Relaxed structures from a DFT study of Hf on Al's site next to Si on Al's site in Al2O3 (C2/m)

They can include metastable forms, forms that only their symmetry keeps from distorting, and reference structures, such as a clean host or a free molecule. Many lattices were held, and may come from another functional. Learned potentials proposed many of the starting structures, and made any amorphous part.

A supercell with the defect (38 Al, 1 Hf, 60 O and 1 Si atoms), relaxed in r2SCAN:
100
Lattice="4.5511 -7.275 5.4425 -4.5511 -7.275 -5.4425 2.7066 0 -10.9108" pbc="T T T"
Al -1.174 -7.284 -14.73
O -0.771 -7.268 -13.021
Al -1.081 -8.717 -11.886
Al -1.086 -5.819 -11.879
O 0.768 -8.712 -11.26
O 0.772 -5.819 -11.256
O 0.768 -2.926 -11.259
O 0.74 -11.638 -11.248
O -1.226 -7.27 -10.525
Al 0.623 -10.168 -9.891
Al 0.632 -7.244 -9.904
Al 0.632 -4.393 -9.904
O 2.444 -13.094 -9.585
O 2.465 -10.149 -9.571
O 2.465 -1.488 -9.572
O 2.55 -7.149 -9.538
O 2.55 -4.488 -9.538
Al 3.378 -11.628 -9.287
Al 3.421 -8.686 -9.288
Al -2.536 -7.275 -9.288
Al 3.421 -2.951 -9.289
Si 3.583 -5.818 -9.126
O 0.324 -11.619 -8.761
O 0.338 -8.699 -8.78
O 0.305 -5.819 -8.757
O 0.339 -2.939 -8.78
O 3.78 -11.645 -7.578
O 3.771 -8.726 -7.563
O -2.141 -7.285 -7.579
O 3.771 -2.912 -7.563
O 3.489 -5.819 -7.443
Al 0.679 -8.742 -7.065
Al 0.716 -5.819 -7.053
Al 0.679 -2.897 -7.064
Al 0.687 -11.637 -7.049
O 1.63 -10.186 -6.768
O 1.631 -1.453 -6.767
O 1.615 -13.094 -6.748
O 1.589 -7.305 -6.716
O 1.589 -4.334 -6.715
Al -2.443 -5.819 -6.46
Al 3.47 -10.196 -6.443
Al -2.447 -8.738 -6.442
Al 3.426 -7.307 -6.385
Al 3.426 -4.331 -6.385
O -0.646 -11.558 -5.86
O -0.621 -8.715 -5.832
O 5.291 -7.275 -5.805
O -0.613 -5.819 -5.825
O -0.622 -2.923 -5.832
O 3.325 -11.644 -5.082
O 3.327 -8.74 -5.073
O -2.614 -7.262 -5.096
O 3.328 -5.819 -5.052
O 3.327 -2.898 -5.073
Al -0.758 -10.105 -4.502
Al -0.785 -7.252 -4.467
Al -0.785 -4.386 -4.467
Al 5.174 -8.745 -4.449
Al 5.141 -5.819 -4.43
O 1.079 -10.179 -4.164
O 1.078 -1.458 -4.164
O 1.088 -13.094 -4.081
O 1.055 -7.282 -4.149
O 1.055 -4.355 -4.148
Al 2.003 -8.731 -3.873
Al 1.983 -5.818 -3.918
Al 2.003 -2.906 -3.873
Al 2.014 -11.638 -3.845
O -1.109 -8.695 -3.348
O 4.875 -7.294 -3.319
O -1.098 -5.819 -3.324
O -1.109 -2.944 -3.348
O -1.042 -11.403 -3.216
O 2.525 -5.819 -2.291
O 2.43 -8.759 -2.184
O 2.431 -2.879 -2.184
O 2.41 -11.628 -2.136
Al -0.696 -8.733 -1.647
Al 5.238 -7.277 -1.607
Al -0.655 -5.819 -1.615
Al -0.697 -2.906 -1.647
Al -0.647 -11.593 -1.524
O 0.24 -13.095 -1.354
O 0.253 -7.301 -1.413
O 0.253 -4.338 -1.413
O 0.28 -10.144 -1.286
O 0.28 -1.495 -1.287
Al 2.096 -7.276 -1.157
Al 2.097 -4.362 -1.158
Al 2.104 -10.176 -1
O 3.906 -7.355 -0.418
O 1.785 -5.82 -0.073
O 1.937 -11.652 0.346
O 1.958 -8.735 0.339
O 1.958 -2.904 0.339
Al 3.792 -8.808 0.941
Hf 3.438 -5.819 1.127
O 3.504 -7.51 2.227
Al 3.904 -7.322 3.918

A supercell with the defect (38 Al, 1 Hf, 60 O and 1 Si atoms), relaxed in HSE06:
100
Lattice="4.5511 -7.275 5.4425 -4.5511 -7.275 -5.4425 2.7066 0 -10.9108" pbc="T T T"
Al -1.175 -7.285 -14.729
O -0.774 -7.268 -13.02
Al -1.081 -8.717 -11.885
Al -1.087 -5.819 -11.878
O 0.767 -8.71 -11.261
O 0.771 -5.819 -11.257
O 0.767 -2.928 -11.26
O 0.741 -11.637 -11.249
O -1.227 -7.27 -10.522
Al 0.626 -10.167 -9.891
Al 0.631 -7.244 -9.903
Al 0.631 -4.394 -9.903
O 2.446 -13.094 -9.584
O 2.467 -10.148 -9.571
O 2.467 -1.49 -9.572
O 2.554 -7.146 -9.534
O 2.554 -4.491 -9.534
Al 3.376 -11.628 -9.286
Al 3.423 -8.684 -9.287
Al -2.541 -7.274 -9.287
Al 3.422 -2.953 -9.287
Si 3.579 -5.819 -9.118
O 0.33 -11.618 -8.761
O 0.344 -8.698 -8.78
O 0.308 -5.819 -8.756
O 0.344 -2.94 -8.78
O 3.777 -11.646 -7.577
O 3.77 -8.727 -7.561
O -2.147 -7.285 -7.578
O 3.769 -2.912 -7.561
O 3.488 -5.819 -7.439
Al 0.681 -8.742 -7.064
Al 0.719 -5.82 -7.052
Al 0.681 -2.897 -7.064
Al 0.69 -11.636 -7.049
O 1.631 -10.185 -6.766
O 1.631 -1.454 -6.766
O 1.615 -13.094 -6.747
O 1.589 -7.305 -6.715
O 1.589 -4.334 -6.714
Al -2.445 -5.819 -6.46
Al 3.47 -10.197 -6.443
Al -2.449 -8.738 -6.442
Al 3.427 -7.309 -6.384
Al 3.427 -4.33 -6.384
O -0.644 -11.558 -5.862
O -0.622 -8.716 -5.835
O 5.292 -7.277 -5.806
O -0.614 -5.819 -5.827
O -0.622 -2.922 -5.835
O 3.324 -11.644 -5.079
O 3.328 -8.74 -5.071
O -2.614 -7.262 -5.094
O 3.33 -5.819 -5.051
O 3.328 -2.899 -5.071
Al -0.759 -10.105 -4.502
Al -0.786 -7.251 -4.467
Al -0.786 -4.386 -4.467
Al 5.177 -8.746 -4.448
Al 5.143 -5.819 -4.429
O 1.078 -10.18 -4.165
O 1.055 -7.282 -4.152
O 1.055 -4.355 -4.151
O 1.078 -1.458 -4.164
O 1.083 -13.094 -4.083
Al 2 -8.732 -3.874
Al 1.98 -5.819 -3.922
Al 2.001 -2.906 -3.874
Al 2.009 -11.639 -3.845
O -1.106 -8.695 -3.348
O 4.881 -7.295 -3.319
O -1.095 -5.819 -3.324
O -1.107 -2.943 -3.348
O -1.042 -11.411 -3.219
O 2.525 -5.819 -2.299
O 2.425 -8.758 -2.185
O 2.427 -2.88 -2.185
O 2.403 -11.628 -2.135
Al -0.696 -8.732 -1.647
Al 5.241 -7.277 -1.607
Al -0.654 -5.819 -1.615
Al -0.696 -2.906 -1.648
Al -0.646 -11.593 -1.526
O 0.238 -13.095 -1.351
O 0.251 -7.3 -1.414
O 0.251 -4.338 -1.414
O 0.278 -10.144 -1.287
O 0.278 -1.495 -1.288
Al 2.097 -7.273 -1.164
Al 2.097 -4.365 -1.164
Al 2.102 -10.175 -1
O 3.907 -7.355 -0.42
O 1.795 -5.819 -0.081
O 1.937 -11.651 0.349
O 1.959 -8.736 0.341
O 1.959 -2.902 0.341
Al 3.791 -8.807 0.94
Hf 3.432 -5.819 1.122
O 3.505 -7.502 2.224
Al 3.905 -7.321 3.917

A supercell with the defect (38 Al, 1 Hf, 60 O and 1 Si atoms), relaxed in PBEsol:
100
Lattice="4.5511 -7.275 5.4425 -4.5511 -7.275 -5.4425 2.7066 0 -10.9108" pbc="T T T"
Al -1.167 -7.286 -14.728
O -0.752 -7.269 -13.019
Al -1.078 -8.717 -11.884
Al -1.081 -5.819 -11.879
O 0.769 -8.713 -11.252
O 0.773 -5.819 -11.252
O 0.769 -2.925 -11.253
O 0.74 -11.641 -11.241
O -1.226 -7.269 -10.531
Al 0.624 -10.167 -9.891
Al 0.635 -7.244 -9.903
Al 0.635 -4.394 -9.903
O 2.444 -13.094 -9.584
O 2.465 -10.146 -9.57
O 2.465 -1.491 -9.572
O 2.541 -7.148 -9.542
O 2.541 -4.489 -9.543
Al 3.385 -11.627 -9.285
Al 3.426 -8.68 -9.287
Al -2.533 -7.274 -9.289
Al 3.426 -2.957 -9.287
Si 3.594 -5.818 -9.14
O 0.311 -11.618 -8.763
O 0.324 -8.699 -8.783
O 0.289 -5.819 -8.757
O 0.324 -2.939 -8.782
O 3.8 -11.645 -7.576
O 3.788 -8.727 -7.56
O -2.124 -7.285 -7.58
O 3.787 -2.912 -7.56
O 3.485 -5.819 -7.446
Al 0.674 -8.745 -7.067
Al 0.722 -5.82 -7.054
Al 0.674 -2.894 -7.066
Al 0.683 -11.639 -7.049
O 1.633 -10.188 -6.767
O 1.634 -1.451 -6.766
O 1.622 -13.094 -6.748
O 1.591 -7.31 -6.71
O 1.591 -4.329 -6.709
Al -2.439 -5.819 -6.464
Al 3.472 -10.196 -6.441
Al -2.445 -8.736 -6.445
Al 3.428 -7.307 -6.385
Al 3.428 -4.331 -6.385
O -0.645 -11.565 -5.848
O -0.621 -8.714 -5.826
O 5.291 -7.272 -5.799
O -0.609 -5.819 -5.82
O -0.621 -2.924 -5.826
O 3.325 -11.644 -5.088
O 3.328 -8.742 -5.078
O -2.617 -7.262 -5.109
O 3.327 -5.819 -5.053
O 3.328 -2.896 -5.078
Al -0.76 -10.106 -4.504
Al -0.788 -7.251 -4.47
Al -0.787 -4.387 -4.47
Al 5.174 -8.746 -4.449
Al 5.141 -5.819 -4.429
O 1.074 -10.179 -4.163
O 1.073 -1.458 -4.162
O 1.076 -13.094 -4.081
O 1.05 -7.282 -4.14
O 1.05 -4.356 -4.139
Al 2.008 -8.731 -3.871
Al 1.987 -5.819 -3.905
Al 2.007 -2.907 -3.871
Al 2.017 -11.638 -3.846
O -1.136 -8.696 -3.354
O -1.136 -2.942 -3.354
O 4.862 -7.295 -3.32
O -1.12 -5.819 -3.328
O -1.054 -11.403 -3.218
O 2.545 -5.819 -2.274
O 2.455 -8.761 -2.182
O 2.455 -2.877 -2.182
O 2.426 -11.628 -2.137
Al -0.707 -8.733 -1.653
Al -0.707 -2.906 -1.653
Al 5.235 -7.275 -1.607
Al -0.66 -5.819 -1.62
Al -0.648 -11.593 -1.522
O 0.246 -13.095 -1.36
O 0.255 -7.302 -1.421
O 0.255 -4.336 -1.421
O 0.283 -10.14 -1.291
O 0.283 -1.498 -1.293
Al 2.096 -7.283 -1.149
Al 2.096 -4.356 -1.149
Al 2.106 -10.177 -1.002
O 3.907 -7.348 -0.406
O 1.768 -5.82 -0.055
O 1.934 -11.651 0.334
O 1.957 -8.726 0.326
O 1.957 -2.912 0.326
Al 3.79 -8.806 0.938
Hf 3.449 -5.819 1.131
O 3.492 -7.51 2.225
Al 3.902 -7.322 3.92

A supercell with the defect (38 Al, 1 Hf, 60 O and 1 Si atoms), relaxed in RPBE:
100
Lattice="4.5511 -7.275 5.4425 -4.5511 -7.275 -5.4425 2.7066 0 -10.9108" pbc="T T T"
Al -1.167 -7.286 -14.728
O -0.738 -7.268 -13.023
Al -1.074 -8.717 -11.888
Al -1.076 -5.819 -11.883
O 0.775 -8.713 -11.25
O 0.779 -5.819 -11.251
O 0.746 -11.64 -11.237
O 0.774 -2.925 -11.25
O -1.229 -7.27 -10.532
Al 0.621 -10.167 -9.885
Al 0.631 -7.245 -9.899
Al 0.63 -4.393 -9.899
O 2.442 -13.093 -9.579
O 2.464 -10.145 -9.565
O 2.463 -1.492 -9.566
O 2.538 -7.149 -9.539
O 2.538 -4.487 -9.539
Al 3.385 -11.626 -9.284
Al 3.429 -8.68 -9.286
Al -2.531 -7.274 -9.289
Al 3.428 -2.957 -9.287
Si 3.595 -5.818 -9.145
O 0.299 -11.617 -8.756
O 0.31 -8.698 -8.777
O 0.272 -5.819 -8.753
O 0.31 -2.94 -8.776
O 3.814 -11.644 -7.58
O 3.801 -8.727 -7.563
O -2.106 -7.285 -7.585
O 3.8 -2.911 -7.564
O 3.52 -5.819 -7.449
Al 0.676 -8.743 -7.066
Al 0.717 -5.819 -7.055
Al 0.676 -2.895 -7.065
Al 0.684 -11.639 -7.047
O 1.624 -13.094 -6.75
O 1.636 -10.187 -6.769
O 1.637 -1.452 -6.769
O 1.596 -7.306 -6.718
O 1.596 -4.333 -6.717
Al -2.44 -8.736 -6.451
Al -2.435 -5.819 -6.469
Al 3.477 -10.196 -6.445
Al 3.434 -7.307 -6.388
Al 3.434 -4.331 -6.388
O -0.642 -11.563 -5.848
O -0.616 -8.713 -5.825
O 5.297 -7.273 -5.795
O -0.607 -5.819 -5.818
O -0.616 -2.925 -5.824
O 3.322 -11.643 -5.089
O 3.324 -8.742 -5.078
O -2.623 -7.262 -5.111
O 3.323 -5.819 -5.053
O 3.324 -2.896 -5.078
Al -0.766 -10.106 -4.5
Al -0.794 -7.251 -4.465
Al -0.794 -4.387 -4.465
Al 5.171 -8.746 -4.443
Al 5.138 -5.819 -4.422
O 1.07 -10.181 -4.155
O 1.069 -1.457 -4.154
O 1.079 -13.094 -4.077
O 1.046 -7.282 -4.137
O 1.046 -4.356 -4.136
Al 2.006 -8.732 -3.872
Al 1.985 -5.819 -3.906
Al 2.006 -2.906 -3.872
Al 2.019 -11.639 -3.846
O -1.154 -8.695 -3.35
O -1.154 -2.943 -3.35
O 4.85 -7.296 -3.314
O -1.138 -5.819 -3.323
O -1.077 -11.398 -3.206
O 2.562 -5.819 -2.282
O 2.471 -8.762 -2.189
O 2.471 -2.877 -2.189
O 2.445 -11.628 -2.142
Al -0.709 -8.735 -1.654
Al -0.71 -2.904 -1.654
Al 5.236 -7.275 -1.605
Al -0.659 -5.819 -1.619
Al -0.646 -11.592 -1.518
O 0.248 -13.095 -1.366
O 0.255 -7.305 -1.431
O 0.255 -4.334 -1.431
O 0.287 -10.14 -1.297
O 0.287 -1.499 -1.298
Al 2.099 -7.283 -1.158
Al 2.099 -4.355 -1.158
Al 2.111 -10.177 -1.008
O 3.91 -7.35 -0.406
O 1.752 -5.82 -0.068
O 1.928 -11.651 0.332
O 1.951 -8.725 0.323
O 1.952 -2.913 0.323
Al 3.785 -8.807 0.943
Hf 3.435 -5.819 1.134
O 3.468 -7.515 2.237
Al 3.904 -7.323 3.924

A supercell with the defect (74 Al, 1 Hf, 114 O and 1 Si atoms), relaxed in r2SCAN:
190
Lattice="1.3533 11.64 -5.4554 -10.4556 5.82 -5.4297 3.1978 7.275 10.8979" pbc="T T T"
Al -8.433 17.439 -9.283
O -8.03 17.457 -7.575
O -8.063 14.533 -7.539
O -8.346 11.639 -7.392
Al -5.218 16.028 -7.066
Al -5.204 13.148 -6.959
O -4.313 11.637 -6.784
O -4.26 14.595 -6.719
Al -2.428 14.563 -6.438
Al -8.348 16.009 -6.439
Al -8.418 10.15 -6.334
Al -8.418 13.128 -6.338
O -6.539 10.19 -5.779
O -0.608 11.629 -5.813
O -6.543 13.083 -5.783
O -6.518 15.995 -5.821
O -6.51 18.912 -5.818
O -2.585 10.173 -5.073
O -2.607 13.075 -5.076
O -2.586 16.008 -5.09
O -8.511 8.722 -5.04
O -8.517 11.634 -4.975
O -8.514 14.55 -5.041
Al -6.657 5.856 -4.457
Al -0.737 10.17 -4.452
Al -0.769 13.083 -4.45
Al -6.678 17.457 -4.451
Al -6.668 8.736 -4.427
Al -6.69 11.637 -4.408
Al -6.68 14.543 -4.433
Al -6.679 20.378 -4.445
O -4.839 17.444 -4.173
O -4.821 8.737 -4.117
O 1.105 10.145 -4.131
O -4.832 11.633 -4.125
O 1.074 13.075 -4.127
O -4.84 14.53 -4.13
Al -3.866 7.286 -3.85
Al -3.901 15.989 -3.88
Al -3.88 10.188 -3.828
Al -3.892 13.086 -3.822
O -6.967 4.426 -3.318
O -6.979 7.288 -3.312
O -1.017 8.705 -3.325
O -6.978 10.177 -3.287
O -1.066 11.623 -3.317
O -6.982 13.095 -3.287
O -1.082 14.538 -3.317
O -6.999 15.993 -3.325
O -6.975 18.916 -3.316
O -7.001 21.848 -3.325
O -3.389 18.915 -2.325
O -3.447 7.285 -2.151
O -3.49 15.962 -2.178
O -3.456 4.37 -2.134
O -3.462 10.188 -2.13
O -3.484 13.084 -2.122
Al -0.694 2.896 -1.601
Al -0.643 5.821 -1.586
Al -6.573 7.278 -1.611
Al -0.686 8.752 -1.604
Al -6.576 10.177 -1.586
Al -0.667 11.646 -1.609
Al -6.58 13.083 -1.584
Al -0.663 14.547 -1.616
Al -6.59 15.982 -1.622
Al -0.671 17.457 -1.606
Al -6.541 18.914 -1.604
Al -6.587 21.847 -1.625
O -5.643 17.422 -1.402
O -5.643 20.406 -1.404
O -5.617 5.835 -1.329
O -5.625 8.726 -1.323
O 0.266 10.196 -1.316
O -5.635 11.63 -1.312
O 0.275 13.096 -1.326
O -5.644 14.537 -1.317
O 0.27 16.002 -1.32
O 0.211 4.33 -1.244
O 0.213 7.312 -1.246
Al -3.795 17.461 -1.171
Al -3.794 20.371 -1.172
Al -3.767 5.83 -1.015
Al -3.78 8.731 -1.008
Al -3.793 11.637 -0.985
Al 2.115 13.092 -1.006
Al -3.806 14.542 -0.988
O -1.957 5.819 -0.354
O -1.969 8.75 -0.357
O -7.873 10.192 -0.351
O -1.957 11.637 -0.36
O -1.955 14.515 -0.37
O -1.995 17.367 -0.407
O -1.976 2.889 -0.349
O -7.868 13.106 -0.336
O -4.085 18.917 -0.087
O -3.936 7.278 0.314
O -3.951 10.19 0.357
O 1.959 11.638 0.353
O -3.951 13.082 0.37
O 1.961 14.544 0.359
O -3.94 15.968 0.36
O -3.939 21.864 0.354
Al -2.119 4.363 1.008
Al -2.12 7.272 1.006
Al -2.113 10.176 0.999
Al -8.032 11.662 1.011
Al -2.108 13.058 0.995
Al -2.098 15.907 0.964
Hf -2.468 18.915 1.137
O -6.193 8.753 1.286
O -0.268 10.185 1.331
O -6.192 11.673 1.319
O -0.259 13.082 1.326
O -6.159 14.598 1.342
O -0.257 15.981 1.318
O -0.288 4.353 1.358
O -0.286 7.276 1.363
O -6.057 17.588 1.388
O -0.267 18.917 1.387
O -6.056 20.243 1.387
Al -5.264 7.279 1.49
Al 0.646 2.895 1.629
Al 0.653 8.729 1.641
Al -5.258 10.212 1.576
Al 0.68 11.632 1.616
Al -5.242 13.124 1.618
Al 0.682 14.534 1.618
Al -5.191 16.05 1.636
Al 0.656 17.454 1.627
Al -5.19 21.783 1.631
Al 0.632 5.814 1.662
Si -5.039 18.915 1.83
O -2.417 5.815 2.139
O -2.417 8.734 2.134
O -2.423 11.623 2.135
O -2.415 14.49 2.135
O -2.392 17.22 2.242
O -2.392 20.612 2.238
O 1.071 2.91 3.326
O 1.076 8.734 3.343
O -4.843 10.229 3.275
O 1.097 11.636 3.323
O -4.841 13.108 3.324
O 1.1 14.54 3.323
O 1.071 17.442 3.338
O 1.066 20.381 3.33
O 1.057 5.829 3.354
O -4.864 16.023 3.362
Al -2.023 8.741 3.843
Al -2.005 11.639 3.835
Al -2.011 14.529 3.84
Al -2.003 17.402 3.941
O -1.068 10.189 4.132
O -6.996 11.651 4.131
O -1.059 13.085 4.131
O -1.103 7.281 4.163
O -7 14.549 4.154
O -1.052 15.959 4.189
Al 0.753 4.365 4.468
Al 0.746 7.284 4.483
Al 0.769 10.195 4.475
Al -5.157 11.651 4.457
Al 0.784 13.089 4.46
Al -5.156 14.549 4.464
Al 0.785 15.983 4.475
Al 0.76 18.91 4.456
O -3.347 8.827 5.045
O 2.619 10.204 5.099
O -3.304 11.678 5.074
O 2.635 13.094 5.095
O -3.311 14.564 5.087
O 2.624 15.987 5.097
O 0.594 5.832 5.83
O 0.611 8.753 5.833
O 0.635 11.657 5.819
O -5.302 13.111 5.817
O 0.642 14.538 5.823
Al 2.454 8.753 6.45
Al -3.45 10.284 6.413
Al 2.486 11.671 6.451
Al 2.487 14.519 6.454
O -1.608 10.213 6.762
O -1.611 13.111 6.766
Al -0.696 8.739 7.074
Al -0.665 11.659 7.058
O 2.122 7.301 7.582
O 2.172 10.218 7.576
O 2.163 13.095 7.6
Al 2.523 7.281 9.287
